Relaxed structures: Fm-3m NaI(100) on C2/m SrBi2O4(100)

4 cells of NaI(100) on 3 of SrBi2O4(100), with [011] along [010]; the film is strained by +0.3% and −3.9% in the plane and +1.0% along its normal. The learned potential PET-MAD placed the film on the substrate, for up to three pairs of terminations. DFT then relaxed up to 6 Å on each side of the interface, with the rest of the substrate held and the rest of the film rigid, and the same atoms of each slab alone.

The interface (24 Bi, 24 I, 24 Na, 48 O and 12 Sr atoms), relaxed in r2SCAN+rVV10:
132
Lattice="4.3374 0 0 0 18.107 0 0 0 50.4" pbc="T T F"
Bi 2.169 3.102 7.371
Bi 2.169 9.137 7.371
Bi 2.169 15.173 7.371
O 0.003 3.734 7.669
O 2.171 5.21 7.715
O 0.003 9.77 7.669
O 2.171 11.246 7.715
O 0.003 15.806 7.669
O 2.171 17.282 7.715
Bi 4.337 5.894 7.797
Bi 4.337 11.93 7.797
Bi 4.337 17.965 7.797
O 2.171 2.382 9.266
O 2.171 8.418 9.266
O 2.171 14.454 9.266
O 0.001 5.843 9.81
O 0.001 11.879 9.81
O 0.001 17.914 9.81
Sr 0.001 3.428 10.43
Sr 0.001 9.464 10.43
Sr 0.001 15.499 10.43
Sr 2.17 0.557 10.951
Sr 2.17 6.593 10.951
Sr 2.17 12.628 10.951
O 2.169 4.189 11.579
O 2.169 10.224 11.579
O 2.169 16.26 11.579
O 0 1.597 12.119
O 0 7.633 12.119
O 0 13.669 12.119
Bi 2.169 4.112 13.594
Bi 2.169 10.148 13.594
Bi 2.169 16.184 13.594
O 2.169 0.244 13.747
O 0 4.797 13.741
O 2.169 6.28 13.747
O 0 10.832 13.741
O 2.169 12.316 13.747
O 0 16.868 13.741
Bi 0 0.891 14.033
Bi 0 6.927 14.033
Bi 0 12.962 14.033
Bi 0 3.786 16.922
Bi 0 9.822 16.922
Bi 0 15.857 16.922
O 2.169 4.433 17.209
O 0 5.916 17.215
O 2.169 10.468 17.209
O 0 11.952 17.215
O 2.169 16.504 17.209
O 0 17.987 17.215
Bi 2.169 0.565 17.361
Bi 2.169 6.6 17.361
Bi 2.169 12.636 17.361
O 0 3.08 18.836
O 0 9.115 18.836
O 0 15.151 18.836
O 2.168 0.519 19.373
O 2.168 6.496 19.368
O 2.168 12.563 19.374
Sr 2.168 4.094 19.982
Sr 2.168 10.153 19.991
Sr 2.168 16.202 19.976
Sr 4.337 1.244 20.539
Sr 4.337 7.278 20.515
Sr 4.337 13.322 20.524
O 4.336 16.94 21.067
O 4.336 4.891 21.215
O 4.336 10.898 21.155
O 2.167 2.323 21.736
O 2.167 8.271 21.652
O 2.167 14.387 21.712
Bi 4.335 16.825 23.075
O 4.336 0.886 23.241
Bi 4.336 4.873 23.236
O 4.336 7.032 23.212
Bi 4.336 10.881 23.169
O 4.336 13.042 23.226
O 2.166 17.511 23.151
O 2.167 11.54 23.288
Bi 2.167 1.49 23.585
Bi 2.167 7.715 23.601
Bi 2.167 13.65 23.597
O 2.167 5.544 23.788
Na 2.168 5.346 26.283
I 4.336 3.104 26.862
I 4.336 7.657 26.883
I 4.336 12.184 26.907
I 4.336 16.701 26.898
Na 2.168 0.864 27.097
Na 2.167 9.912 27.051
Na 2.168 14.453 27.1
Na 4.334 3.183 30.096
I 2.165 5.383 30.092
Na 4.334 7.592 30.102
Na 4.334 12.154 30.146
Na 4.334 16.718 30.142
I 2.165 0.87 30.187
I 2.165 9.901 30.174
I 2.165 14.438 30.19
Na 2.164 0.858 33.372
I 4.332 3.121 33.372
Na 2.164 5.384 33.372
I 4.332 7.648 33.372
Na 2.164 9.911 33.372
I 4.332 12.175 33.372
Na 2.164 14.438 33.372
I 4.332 16.701 33.372
I 2.164 0.858 36.596
Na 4.332 3.121 36.596
I 2.164 5.384 36.596
Na 4.332 7.648 36.596
I 2.164 9.911 36.596
Na 4.332 12.175 36.596
I 2.164 14.438 36.596
Na 4.332 16.701 36.596
Na 2.173 0.86 39.846
I 4.335 3.121 39.773
Na 2.173 5.387 39.846
I 4.335 7.648 39.773
Na 2.173 9.914 39.846
I 4.335 12.175 39.773
Na 2.173 14.44 39.846
I 4.335 16.701 39.773
Na 0.005 3.12 42.887
Na 0.005 7.647 42.887
Na 0.005 12.174 42.887
Na 0.005 16.7 42.887
I 2.173 0.856 43.082
I 2.173 5.383 43.082
I 2.173 9.909 43.082
I 2.173 14.436 43.082

The strained slab of Fm-3m NaI(100) alone (24 I and 24 Na atoms), relaxed in r2SCAN+rVV10:
48
Lattice="4.3374 0 0 0 18.107 0 0 0 30.24" pbc="T T F"
I 4.336 3.118 7.024
I 0.003 7.643 7.029
I 0.001 12.171 7.029
I 0 16.695 7.032
Na 2.175 0.847 7.214
Na 2.17 5.383 7.219
Na 2.175 9.911 7.215
Na 2.166 14.434 7.214
Na 4.335 3.121 10.242
Na 4.335 7.648 10.244
I 2.164 0.859 10.329
I 2.165 5.384 10.33
I 2.163 9.911 10.328
Na 4.332 12.173 10.257
I 2.162 14.439 10.329
Na 4.332 16.7 10.259
Na 2.16 0.859 13.505
I 4.329 3.122 13.505
Na 2.16 5.386 13.505
I 4.329 7.649 13.505
Na 2.16 9.912 13.505
I 4.329 12.176 13.505
Na 2.16 14.439 13.505
I 4.329 16.702 13.505
I 2.16 0.859 16.729
Na 4.329 3.122 16.729
I 2.16 5.386 16.729
Na 4.329 7.649 16.729
I 2.16 9.912 16.729
Na 4.329 12.176 16.729
I 2.16 14.439 16.729
Na 4.329 16.702 16.729
I 4.332 3.122 19.907
I 4.332 7.649 19.907
I 4.332 12.176 19.907
I 4.332 16.703 19.907
Na 2.17 0.861 19.979
Na 2.17 5.388 19.979
Na 2.17 9.915 19.979
Na 2.17 14.441 19.979
Na 0.002 3.121 23.02
Na 0.002 7.648 23.02
Na 0.002 12.175 23.02
Na 0.002 16.701 23.02
I 2.169 0.857 23.216
I 2.169 5.384 23.216
I 2.169 9.911 23.216
I 2.169 14.437 23.216
